Relaxed surfaces of SiP2Be3Se2 (P-4m2)

Miller indices refer to the conventional cell with roughly a = 3.6 Å, c = 10.2 Å. A slab's termination, or an adsorbate's site, needn't be the most stable one. Unless it was free, the lattice is the bulk crystal's, which may come from another functional.

A (114) slab (18 Be, 12 P, 12 Se and 6 Si atoms), relaxed in r2SCAN:
48
Lattice="5.13 0 0 0 14.5317 0 0 0 23.0879" pbc="T T F"
P 3.842 9.134 6.823
Se 3.877 12.739 6.846
Se 3.843 1.882 6.865
P 3.776 5.469 6.894
Be 4.853 0.045 7.394
Be 4.856 3.7 7.414
Be 4.883 10.891 7.387
Si 4.819 7.353 7.453
Be 2.674 9.07 8.718
Be 2.663 12.747 8.712
Se 1.367 0.043 8.799
Be 2.641 1.884 8.763
P 1.33 3.605 8.786
Si 2.607 5.468 8.815
Se 1.393 10.915 8.792
P 1.366 7.354 8.908
Be 0.065 0.06 10.644
P 3.898 1.802 10.553
Se 3.914 9.117 10.625
Be 0.091 10.928 10.637
Se 3.919 12.754 10.598
Si 0.052 3.667 10.668
P 3.894 5.532 10.701
Be 0.056 7.285 10.672
Si 2.617 1.853 12.42
Be 2.63 5.461 12.444
Be 2.621 12.768 12.416
P 1.329 14.521 12.386
P 1.334 3.718 12.535
Se 1.354 7.298 12.49
Be 2.656 9.125 12.45
Se 1.349 10.935 12.463
P 3.931 12.699 14.18
Si 0.042 0.052 14.273
P 3.895 1.916 14.302
Be 0.076 3.637 14.325
Se 3.932 5.477 14.289
Se 3.958 9.137 14.296
Be 0.098 7.305 14.376
Be 0.109 10.983 14.37
Si 2.254 12.699 15.635
Be 2.291 1.821 15.674
Be 2.289 5.476 15.694
Be 2.318 9.162 15.701
P 1.211 0.051 16.194
Se 1.278 3.639 16.223
Se 1.312 7.313 16.242
P 1.277 10.918 16.265

A (001) slab (12 Be, 8 P, 8 Se and 4 Si atoms), relaxed in r2SCAN:
32
Lattice="5.13 0 0 0 5.13 0 0 0 34.482" pbc="T T F"
Be 0 0 8.081
Se 1.406 1.406 8.173
Se 3.724 3.724 8.173
Be 2.565 0 9.54
Be 0 2.565 9.54
P 3.852 1.278 10.735
P 1.278 3.852 10.735
Si 0 0 12.101
Si 2.565 2.565 12.09
P 1.285 1.285 13.457
P 3.845 3.845 13.457
Be 2.565 0 14.639
Be 0 2.565 14.639
Se 3.848 1.282 15.946
Se 1.282 3.848 15.946
Be 0 0 17.242
Be 2.565 2.565 17.24
Se 1.283 1.283 18.536
Se 3.847 3.847 18.536
Be 2.565 0 19.843
Be 0 2.565 19.843
P 3.85 1.28 21.025
P 1.28 3.85 21.025
Si 0 0 22.392
Si 2.565 2.565 22.381
P 1.287 1.287 23.747
P 3.843 3.843 23.747
Be 2.565 0 24.942
Be 0 2.565 24.942
Se 3.971 1.159 26.309
Se 1.159 3.971 26.309
Be 2.565 2.565 26.401

A (100) slab (9 Be, 6 P, 6 Se and 3 Si atoms), relaxed in r2SCAN with the first 8 atoms held:
24
Lattice="3.6274 0 0 0 10.291 0 0 0 22.9686" pbc="T T F"
Si 0 0 10.577
P 1.814 1.361 10.577
Be 0 5.146 10.577
Se 1.814 6.441 10.577
Be 1.814 2.543 12.391
Se 0 3.85 12.391
Be 1.814 7.748 12.391
P 0 8.93 12.391
P 1.814 1.366 6.746
Se 1.814 6.524 6.795
Si 0 0.243 7.346
Be 0 5.51 7.337
Be 1.814 2.534 8.743
Se 0 3.837 8.71
Be 1.814 7.701 8.718
P 0 8.883 8.778
P 1.814 1.346 14.17
Se 1.814 6.393 14.201
Be 0 5.115 14.294
Si 0 10.284 14.268
Be 1.814 2.866 15.632
Be 1.814 8.085 15.577
P 0 9.023 16.034
Se 0 3.897 16.156

A (113) slab (30 Be, 20 P, 20 Se and 10 Si atoms), relaxed in r2SCAN with the first 30 atoms held:
80
Lattice="10.26 0 0 2.565 12.8498 0 0 0 24.1711" pbc="T T F"
Se 3.847 2.315 10.283
Se 8.977 2.315 10.283
Be 5.13 0.501 10.527
Be 10.26 0.501 10.527
P 6.412 11.636 10.846
P 11.542 11.636 10.846
Si 2.565 9.778 11.058
Si 7.695 9.778 11.058
P 6.412 7.92 11.27
P 11.542 7.92 11.27
Be 2.565 6.205 11.59
Be 7.695 6.205 11.59
Se 1.282 4.39 11.834
Se 6.412 4.39 11.834
Be 2.565 2.585 12.086
Be 7.695 2.585 12.086
Se 1.282 0.779 12.337
Se 6.412 0.779 12.337
Be 5.13 11.815 12.582
Be 10.26 11.815 12.582
P 3.847 10.1 12.901
P 8.977 10.1 12.901
Si 5.13 8.242 13.113
Si 10.26 8.242 13.113
P 3.847 6.384 13.325
P 8.977 6.384 13.325
Be 5.13 4.669 13.644
Be 10.26 4.669 13.644
Se 3.847 2.854 13.889
Se 8.977 2.854 13.889
P 11.431 11.078 7.177
P 7.048 11.606 7.439
Se 11.52 7.536 7.599
Se 6.407 7.608 7.573
Si 9.479 0.287 7.719
Be 2.3 9.411 7.86
Be 7.482 9.51 7.886
Se 6.445 3.793 8.045
Se 1.211 3.943 8.072
Be 7.37 5.762 8.302
Be 2.262 5.805 8.372
Be 7.628 1.889 8.459
P 6.099 0.025 8.665
P 1.271 0.37 8.663
Be 2.228 2.25 8.846
Si 5.275 11.437 8.932
Si 10.185 11.26 9.033
P 3.935 9.549 9.18
P 9.027 9.367 9.282
Be 10.315 7.694 9.493
Be 5.186 7.805 9.456
Se 3.915 5.948 9.742
Se 8.983 5.919 9.754
Be 5.209 4.088 9.911
Be 10.272 4.124 9.956
Be 5.139 1.016 14.212
Be 10.341 1.112 14.263
Se 6.439 12.046 14.419
Se 11.586 12.126 14.427
Be 7.745 10.199 14.712
Be 2.627 10.339 14.68
P 11.593 8.66 14.888
P 6.496 8.463 14.992
Si 2.493 6.77 15.131
Si 7.841 6.57 15.243
Be 7.35 2.883 15.333
P 6.405 4.783 15.509
P 11.236 5.152 15.498
Be 2.5 3.32 15.702
Be 9.937 12.13 15.826
Be 4.827 12.342 15.838
Se 6.334 1.173 16.105
Se 1.325 1.433 16.119
Be 10.055 8.466 16.285
Be 4.86 8.663 16.31
Si 4.351 4.917 16.443
Se 8.965 10.345 16.604
Se 3.831 10.556 16.567
P 9.622 6.385 16.733
P 3.739 6.977 16.986
